Relaxed point defects in AuErO2 (R-3m)

Each is one defect in a periodic cell, named by the atoms that it adds and removes. Nearby atoms may have rearranged, and its site needn't be the most stable one. Unless it was free, the lattice is the bulk crystal's, which may come from another functional.

Er in place of one O atom (Au12Er13O23, charge +3), loosely relaxed in r2SCAN:
48
Lattice="-6.9868 2.0169 -6.0378 -1.7467 -7.0592 -6.0378 -8.7335 1.0085 6.0378" pbc="T T T"
Er -8.673 -2.957 -8.939
O -10.426 -4.066 -8.18
O -13.897 -4.091 -8.075
O -7.035 -4.062 -8.005
O -8.8 -1.019 -7.992
Au -10.342 -4.057 -6.156
Au -12.194 -1.1 -6.103
Au -14.004 -4.074 -6.041
Au -7.217 -4.004 -5.979
Au -8.713 -1.025 -5.964
Au -4.658 -3.383 -5.649
Au -6.845 1.5 -5.009
O -3.249 -4.256 -4.324
O -10.33 -4.062 -4.146
O -12.296 -1.078 -4.071
O -10.444 1.921 -4.072
O -14.059 -4.034 -4.005
O -7.085 -4.012 -3.955
O -8.652 -1.071 -3.945
O -5.244 -0.958 -3.901
O -15.649 -0.923 -3.874
Er -12.177 -5.087 -3.498
Er -10.487 -2.058 -3.196
Er -5.226 -5.121 -3.121
Er -3.435 -2.059 -3.121
Er -12.263 0.973 -3.123
Er -8.733 -5.066 -2.905
Er -13.942 -2.047 -2.938
Er -8.811 0.898 -2.853
Er -6.967 -2.045 -2.846
Er -5.077 0.92 -2.707
O -12.122 -3.229 -2.054
O -5.114 -3.133 -2.101
O -10.57 -0.098 -2.061
O -3.252 -0.081 -2.069
O -10.645 -5.78 -1.902
O -8.874 -3.045 -1.877
O -13.916 0.023 -1.916
O -6.973 0.018 -1.927
Er -11.266 -4.287 -0.424
Au -10.465 -0.133 -0.046
Au -3.288 -0.083 -0.043
Au -8.729 -2.977 0.148
Au -7.046 0.022 0.101
Au -13.957 0.188 0.096
O -10.355 -0.152 1.968
O -7.095 0.006 2.128
Er -8.738 -0.933 3.305

Er in place of one O atom (Au12Er13O23, charge -1), loosely relaxed in r2SCAN:
48
Lattice="-6.9868 2.0169 -6.0378 -1.7467 -7.0592 -6.0378 -8.7335 1.0085 6.0378" pbc="T T T"
Er -8.643 -2.993 -8.961
O -13.972 -4.223 -8.03
O -10.228 -4.236 -7.986
O -6.989 -4.114 -7.95
Au -14.048 -4.066 -6.007
Au -10.214 -4.107 -5.979
Au -12.181 -1.154 -6.011
Au -8.815 -1.084 -6.03
Au -6.886 -4.159 -5.892
Er -4.026 -5.57 -5.706
Au -6.824 1.903 -5.327
O -14.033 -3.945 -4.002
O -10.284 -3.942 -3.977
O -8.791 -1.169 -3.997
O -5.335 -0.954 -4.016
O -3.511 -4.401 -3.947
O -6.877 -4.146 -3.854
O -12.21 -1.173 -3.948
O -15.61 -1.039 -3.849
Er -12.127 -5.107 -3.379
Er -12.179 1.064 -3.404
Er -3.457 -2.081 -3.335
Er -8.738 0.925 -3.152
Er -6.97 -2.068 -3.019
Er -8.735 -5.09 -2.826
Er -10.514 -2.101 -2.752
Er -13.894 -2.048 -2.766
Er -5.054 0.88 -2.797
Er -5.132 -5.129 -2.524
O -3.24 -0.118 -2.377
O -10.473 0.108 -2.187
O -7.036 0.029 -2.112
O -13.839 0.169 -2.058
O -12.232 -3.433 -1.988
O -5.132 -2.978 -2.024
O -1.829 -3.037 -2.038
O -8.664 -3.038 -1.871
Au -4.37 -0.486 -0.185
Au -10.245 0.037 -0.15
Au -12.341 -1.789 -0.131
Au -7.16 0.079 -0.046
Au -14.09 0.327 -0.016
Au -8.651 -3.065 0.16
O -10.253 -0.168 1.861
O -7.085 0.078 2.014
O -3.198 0.336 2.046
Er -8.701 -0.942 3.225
O -8.8 1.07 4.046

Er in place of one O atom (Au12Er13O23, charge +2, atomic moments summing to 0.8 μB), loosely relaxed in r2SCAN:
48
Lattice="-6.9868 2.0169 -6.0378 -1.7467 -7.0592 -6.0378 -8.7335 1.0085 6.0378" pbc="T T T"
Er -8.681 -2.964 -8.864
O -10.453 -4.103 -8.164
O -13.872 -4.096 -8.068
O -7.046 -4.11 -7.988
Au -10.351 -4.107 -6.143
Au -12.196 -1.113 -6.095
Au -13.986 -4.048 -6.029
Au -8.717 -1.024 -5.973
Au -7.226 -4.077 -5.945
Au -4.626 -3.322 -5.821
Au -6.793 1.555 -5.041
O -3.237 -4.306 -4.239
O -10.3 -4.087 -4.133
O -12.317 -1.085 -4.057
O -10.452 1.921 -4.108
O -14.046 -4.008 -3.986
O -8.632 -1.094 -3.955
O -7.087 -4.018 -3.909
O -5.275 -0.97 -3.892
O -15.649 -0.948 -3.829
Er -12.168 -5.083 -3.488
Er -5.203 -5.108 -3.178
Er -10.485 -2.069 -3.217
Er -3.443 -2.103 -3.234
Er -12.271 0.984 -3.139
Er -8.803 0.896 -2.912
Er -8.725 -5.062 -2.841
Er -6.959 -2.055 -2.819
Er -13.935 -2.045 -2.821
Er -5.073 0.907 -2.725
O -12.063 -3.256 -2.112
O -5.094 -3.136 -2.096
O -10.56 -0.094 -2.096
O -3.255 -0.113 -2.11
O -1.839 -3.002 -1.96
O -10.658 -5.777 -1.873
O -6.987 0.03 -1.932
O -13.926 0.102 -1.928
O -8.873 -3.023 -1.847
Er -11.331 -4.241 -0.364
Au -10.46 -0.138 -0.076
Au -3.311 -0.108 -0.085
Au -7.056 0.047 0.098
Au -13.996 0.272 0.102
Au -8.734 -2.989 0.187
O -10.344 -0.152 1.939
O -7.103 0.036 2.129
Er -8.752 -0.914 3.311

Er in place of one Au atom (Au11Er13O24, charge +2), loosely relaxed in r2SCAN:
48
Lattice="-6.9868 2.0169 -6.0378 -1.7467 -7.0592 -6.0378 -8.7335 1.0085 6.0378" pbc="T T T"
O -8.719 -5.03 -9.989
Er -8.728 -3.008 -8.873
O -10.519 -4.011 -8.038
O -6.939 -4.007 -8.016
Au -14.163 -4.037 -6.067
Au -3.405 -4.199 -6.034
Er -17.382 -4.001 -6.04
Au -10.512 -3.998 -6.04
Au -6.944 -4.008 -6.02
Au -8.637 -0.845 -6.008
Au -5.343 -0.837 -6.036
O -15.78 -1.092 -4.051
O -3.43 -4.062 -4.007
O -14.073 -4.038 -4.047
O -10.497 -3.986 -4.042
O -6.957 -4.012 -4.023
O -12.241 -1.01 -4.007
O -8.727 -0.965 -3.996
O -5.236 -0.936 -4.01
O -10.444 2.003 -3.996
Er -12.248 -5.044 -3.185
Er -8.733 -5.042 -3.19
Er -5.241 -5.038 -3.031
Er -13.979 -2.017 -3.035
Er -10.491 -2.017 -3.007
Er -6.983 -2.017 -3.028
Er -3.495 -2.016 -2.998
Er -12.234 1.004 -3.004
Er -8.74 1.009 -2.89
Er -5.224 1.007 -2.838
O -7.045 -6.031 -2.041
O -12.24 -3.096 -2.025
O -8.749 -3.083 -2.045
O -5.235 -3.024 -2.025
O -1.694 -2.942 -1.99
O -14.046 0.029 -2.025
O -10.507 -0.016 -2.019
O -6.987 -0.043 -2.002
O -3.402 0.004 -1.99
Au -8.838 -3.192 -0.033
Au -5.247 -3.026 0.003
Au -10.525 -0.022 -0.02
Au -6.969 -0.04 -0.004
Au -3.316 0.011 0.031
O -10.535 -0.026 1.978
O -6.955 -0.033 1.993
Er -8.748 -1.028 2.84
O -8.741 1.004 3.945

Au in place of one O atom (Au13Er12O23, charge +1), loosely relaxed in r2SCAN:
48
Lattice="-6.9868 2.0169 -6.0378 -1.7467 -7.0592 -6.0378 -8.7335 1.0085 6.0378" pbc="T T T"
Er -8.735 -2.902 -9.093
O -10.381 -4.09 -8.179
O -7.095 -4.092 -8.192
O -8.656 -1.061 -7.98
Au -13.997 -4.05 -6.058
Au -7.028 -4.086 -6.136
Au -10.436 -4.007 -6.125
Au -3.677 -3.807 -5.968
Au -5.065 -1.284 -5.953
Au -12.26 -1.056 -5.959
Au -8.778 -1.138 -5.962
Au -2.164 -5.949 -5.736
Au -6.645 0.785 -5.464
O -6.929 -4.053 -4.105
O -10.495 -3.94 -4.089
O -13.967 -4.071 -4.034
O -10.525 1.981 -3.963
O -3.576 -3.871 -3.941
O -5.09 -1.156 -3.927
O -8.83 -1.108 -3.949
O -12.197 -1.047 -3.938
Er -12.163 -5.079 -3.12
Er -8.752 -5.076 -3.145
Er -6.985 -2.065 -3.066
Er -13.994 -2.048 -3.092
Er -5.256 -5.064 -2.983
Er -8.818 0.922 -3.017
Er -12.25 0.978 -2.967
Er -5.111 0.921 -2.94
Er -10.505 -2.075 -2.846
Er -3.482 -2.036 -2.703
O -6.979 0.022 -2.12
O -7.037 -6.049 -2.044
O -8.684 -3.112 -2.032
O -10.455 0.003 -1.955
O -3.419 0.062 -1.954
O -12.32 -3.063 -1.947
O -5.326 -3.08 -1.936
O -13.967 -0.089 -1.934
Au -6.96 -0.04 -0.071
Au -8.68 -3.03 -0.009
Au -10.496 -0.034 0.077
Au -3.489 0.022 0.062
O -8.703 -2.954 2.017
O -6.95 -0.095 1.965
O -10.547 -0.095 2.096
Er -8.705 -0.955 3.075
O -8.702 1.055 3.883

Au in place of one O atom (Au13Er12O23, charge +3, atomic moments summing to 1.7 μB), loosely relaxed in r2SCAN:
48
Lattice="-6.9868 2.0169 -6.0378 -1.7467 -7.0592 -6.0378 -8.7335 1.0085 6.0378" pbc="T T T"
Er -8.738 -2.878 -9
O -7.1 -4.114 -8.189
O -10.408 -4.03 -8.143
O -8.629 -1.025 -7.93
Au -14.123 -4.098 -6.061
Au -7.034 -4.084 -6.139
Au -10.462 -4.008 -6.108
Au -3.669 -3.756 -5.978
Au -5.05 -1.332 -5.971
Au -12.291 -1.071 -6.002
Au -8.601 -0.904 -5.911
Au -2.292 -5.955 -5.824
Au -6.293 0.938 -5.778
O -10.511 -3.987 -4.091
O -6.955 -4.047 -4.117
O -13.978 -4.099 -4.049
O -3.542 -3.87 -3.957
O -12.245 -1.051 -3.994
O -5.092 -1.155 -3.949
O -8.776 -0.957 -3.915
O -10.429 1.923 -3.914
Er -12.166 -5.085 -3.081
Er -8.753 -5.079 -3.147
Er -14.009 -2.061 -3.086
Er -6.989 -2.065 -3.068
Er -5.263 -5.06 -3.043
Er -10.521 -2.067 -2.99
Er -12.264 0.958 -3.016
Er -5.092 0.896 -2.914
Er -3.487 -2.04 -2.699
Er -8.865 0.906 -2.683
O -6.931 0.004 -2.097
O -7.037 -6.068 -2.042
O -8.739 -3.098 -2.043
O -5.334 -3.1 -1.967
O -12.307 -3.025 -1.955
O -13.972 -0.11 -1.946
O -10.581 -0.082 -1.903
O -3.409 0.06 -1.891
Au -6.946 -0.047 -0.062
Au -8.818 -3.144 -0.023
Au -10.569 -0.079 0.115
Au -3.296 0.028 0.127
O -8.754 -3.008 1.987
O -6.958 -0.088 1.956
O -10.567 -0.087 2.121
Er -8.714 -0.972 3.013
O -8.701 1.018 3.903

Au in place of one O atom (Au13Er12O23, charge -1), loosely relaxed in r2SCAN:
48
Lattice="-6.9868 2.0169 -6.0378 -1.7467 -7.0592 -6.0378 -8.7335 1.0085 6.0378" pbc="T T T"
Er -8.735 -2.939 -9.446
O -10.321 -4.029 -8.187
O -7.159 -4.01 -8.226
O -8.65 -1.164 -8.021
Au -7.034 -4.034 -6.176
Au -10.402 -3.967 -6.135
Au -14.045 -4.038 -6.023
Au -3.746 -3.83 -6.01
Au -8.807 -1.127 -5.99
Au -12.297 -1.014 -5.975
Au -6.963 1.008 -4.951
O -6.905 -4.073 -4.146
O -10.478 -3.92 -4.095
O -14.061 -4.082 -4
O -8.963 -1.07 -3.963
O -3.624 -3.867 -3.922
O -4.978 -1.059 -3.875
O -12.204 -1.034 -3.944
O -10.459 1.977 -3.881
Er -6.976 -1.963 -3.327
Er -12.196 -5.069 -3.174
Er -8.731 -5.033 -3.103
Er -14.016 -2.023 -3.055
Er -12.239 0.979 -2.986
Er -5.243 -5.027 -2.946
Er -10.509 -2.103 -2.769
Er -8.801 0.913 -2.785
Er -5.149 0.924 -2.749
Er -3.483 -2.062 -2.641
O -8.556 -3.001 -2.125
O -7.026 -6.033 -2.017
O -12.385 -3.081 -2.047
O -5.396 -3.024 -1.962
O -6.978 -0.106 -1.996
O -13.952 -0.03 -1.918
O -10.545 -0.048 -1.881
O -3.342 0.052 -1.881
Au -10.522 -4.756 -0.116
Au -8.508 -2.847 -0.071
Au -6.946 -0.117 0.027
Au -10.546 -0.089 0.141
Au -13.823 -0.033 0.115
Au -3.391 0.019 0.136
O -8.615 -2.851 1.986
O -6.942 -0.068 2.044
O -10.562 -0.134 2.148
Er -8.713 -0.973 3.176
O -8.713 1.078 3.793

Au in place of one O atom (Au13Er12O23, charge +2, atomic moments summing to 0.9 μB), loosely relaxed in r2SCAN:
48
Lattice="-6.9868 2.0169 -6.0378 -1.7467 -7.0592 -6.0378 -8.7335 1.0085 6.0378" pbc="T T T"
Er -8.745 -2.891 -9.117
O -10.377 -4.05 -8.176
O -7.12 -4.093 -8.195
O -8.657 -1.084 -7.965
Au -14.035 -4.069 -6.06
Au -7.041 -4.094 -6.143
Au -10.433 -4.003 -6.133
Au -3.691 -3.76 -5.988
Au -12.281 -1.064 -5.985
Au -5.044 -1.272 -5.944
Au -8.715 -1.081 -5.94
Au -6.493 0.885 -5.547
O -6.945 -4.062 -4.117
O -10.485 -3.968 -4.107
O -13.985 -4.075 -4.034
O -3.579 -3.861 -3.961
O -12.232 -1.053 -3.973
O -5.078 -1.142 -3.924
O -8.807 -1.023 -3.93
O -10.453 1.947 -3.938
Er -12.167 -5.081 -3.155
Er -8.751 -5.08 -3.124
Er -14.004 -2.054 -3.067
Er -6.986 -2.064 -3.094
Er -5.261 -5.065 -3.003
Er -12.258 0.969 -3.017
Er -10.516 -2.079 -2.94
Er -5.094 0.912 -2.905
Er -8.842 0.901 -2.802
Er -3.484 -2.048 -2.687
O -6.947 -0.007 -2.093
O -7.03 -6.071 -2.05
O -8.711 -3.097 -2.033
O -5.343 -3.087 -1.954
O -12.308 -3.05 -1.964
O -13.952 -0.091 -1.922
O -10.536 -0.051 -1.918
O -3.389 0.064 -1.919
Au -6.969 -0.061 -0.052
Au -8.756 -3.071 -0.011
Au -10.529 -0.087 0.105
Au -3.326 0.039 0.099
Au -10.968 -4.913 0.155
O -8.71 -2.955 2.003
O -6.982 -0.094 1.975
O -10.547 -0.114 2.117
Er -8.711 -0.964 3.112
O -8.721 1.063 3.905

Au in place of one Er atom (Au13Er11O24, charge -2), relaxed in r2SCAN:
48
Lattice="-6.9868 2.0169 -6.0378 -1.7467 -7.0592 -6.0378 -8.7335 1.0085 6.0378" pbc="T T T"
O -8.706 -5.046 -10.039
Er -8.731 -3.026 -9.091
O -10.447 -4.055 -8.14
O -7.011 -4.033 -8.078
O -13.702 -4.195 -7.93
Au -10.575 -3.966 -6.13
Au -6.913 -3.986 -6.071
Au -8.737 -1.014 -6.068
Au -13.875 -4.098 -5.951
Au -3.496 -4.032 -6.017
Au -12.222 -1.006 -6.007
Au -5.234 -1.007 -6.003
Au -7.066 1.974 -6.007
O -10.733 -3.874 -4.15
O -6.772 -3.92 -4.092
O -8.733 -1.019 -4.053
O -3.487 -4.018 -4.001
O -15.7 -1.024 -3.957
O -12.24 -1.013 -3.982
O -5.225 -0.998 -3.986
O -14.008 -4.011 -3.943
Er -12.191 -5.038 -3.068
Er -8.743 1 -3.063
Au -8.731 -5.063 -2.991
Er -5.273 -5.048 -2.998
Er -10.464 -2.051 -3.019
Er -7.009 -2.051 -3.013
Er -13.961 -2.01 -2.974
Er -3.491 -2.018 -3.014
Er -12.239 1.036 -3.018
Er -5.24 1.006 -2.987
O -10.462 0.001 -2.056
O -7.004 0.017 -2.08
O -12.219 -3.043 -1.993
O -5.229 -3.02 -1.996
O -1.756 -3.043 -2.047
O -13.97 0.007 -1.98
O -3.492 -0.011 -2.043
O -8.735 -2.759 -1.916
Au -6.981 -0.115 -0.068
Au -10.481 -0.011 -0.032
Au -3.491 -0.007 -0.027
Au -8.734 -2.917 0.069
O -6.984 -0.282 1.915
O -10.488 -0.018 1.994
O -3.499 0.006 1.987
Er -8.709 -0.979 3.022
O -8.958 0.899 4.089

Au in place of one Er atom (Au13Er11O24, charge -1, atomic moments summing to 1 μB), relaxed in r2SCAN:
48
Lattice="-6.9868 2.0169 -6.0378 -1.7467 -7.0592 -6.0378 -8.7335 1.0085 6.0378" pbc="T T T"
O -8.662 -5.087 -10.1
Er -8.709 -3.024 -9.193
O -10.379 -4.077 -8.201
O -7.055 -3.994 -8.017
O -13.564 -4.264 -7.836
Au -10.589 -3.94 -6.198
Au -8.706 -1.046 -6.09
Au -7.041 -4.047 -5.995
Au -3.492 -4.031 -6.022
Au -5.268 -0.976 -5.982
Au -13.858 -4.126 -5.881
O -10.884 -3.805 -4.244
O -8.707 -1.06 -4.067
O -6.992 -4.09 -3.977
O -3.511 -4.011 -4.008
O -15.645 -0.98 -4.02
O -12.285 -0.982 -3.976
O -5.266 -1.001 -3.958
O -14.072 -3.992 -3.878
Er -12.22 -5.01 -3.097
Er -10.494 -2.047 -3.094
Er -8.731 0.984 -3.127
Er -5.243 -5.079 -2.952
Au -8.732 -5.044 -3.021
Er -7.01 -2.06 -2.991
Er -3.492 -2.019 -3.015
Er -13.973 -1.997 -2.908
Er -12.21 1.034 -2.943
Er -5.261 1.002 -2.888
O -1.718 -3.041 -2.077
O -10.419 -0.031 -2.061
O -12.203 -3.033 -1.995
O -8.784 -3.023 -2.02
O -5.24 -3.026 -2.005
O -13.997 0.047 -1.968
O -7.058 -0.031 -2.017
O -3.471 -0.023 -2.032
Au -10.421 -6.039 -0.046
Au -8.723 -3.036 -0.006
Au -5.276 -3.008 0.03
Au -10.445 -0.025 -0.029
Au -6.995 0.008 0.007
Au -3.493 -0.011 -0.017
O -10.478 -0.008 2.006
O -6.934 -0.008 2.02
O -3.515 -0.001 1.993
Er -8.708 -0.97 2.995
O -8.726 1.064 3.973

Au in place of one Er atom (Au13Er11O24, charge -3, atomic moments summing to 0.8 μB), loosely relaxed in r2SCAN:
48
Lattice="-6.9868 2.0169 -6.0378 -1.7467 -7.0592 -6.0378 -8.7335 1.0085 6.0378" pbc="T T T"
O -8.823 -5.127 -10.034
Er -8.734 -3.036 -9.29
O -10.39 -3.964 -8.151
O -7.055 -4.041 -8.167
O -8.731 -1.133 -8.15
O -13.366 -4.374 -7.937
Au -10.47 -3.98 -6.125
Au -6.93 -3.991 -6.143
Au -8.741 -1.021 -6.131
Au -13.584 -4.278 -5.955
Au -7.407 1.755 -5.976
O -6.78 -3.926 -4.162
O -10.619 -3.982 -4.136
O -3.502 -3.957 -4.069
O -12.289 -1.027 -4.053
O -8.718 -0.907 -4.12
O -10.402 1.986 -4.095
O -13.965 -3.992 -3.976
O -15.645 -1.009 -4.015
O -5.175 -1.025 -4.046
Er -10.444 -2.056 -3.197
Er -12.173 -5.042 -3.119
Er -5.272 -5.04 -3.117
Er -7.006 -2.046 -3.149
Er -5.25 1.005 -3.132
Er -12.247 1.06 -3.138
Er -13.962 -2.009 -2.927
Er -3.468 -2.011 -2.907
Er -8.769 0.993 -2.834
O -12.169 -3.031 -2.058
O -5.266 -3.034 -2.051
O -10.563 -0.068 -2.113
O -6.916 0.011 -2.078
O -3.569 0.035 -2.079
O -8.736 -2.385 -1.952
O -13.962 0.038 -2.038
Au -8.739 -5.059 -0.999
Au -10.551 -0.054 -0.087
Au -3.501 -0.016 -0.064
Au -12.225 -2.983 -0.046
Au -5.257 -3.024 -0.032
Au -8.729 -2.574 0.039
Au -13.943 -0.012 -0.024
Au -6.95 -0.023 -0.05
O -6.993 -0.122 1.944
O -10.556 -0.046 1.932
Er -8.705 -0.965 2.91
O -9.354 0.644 4.13
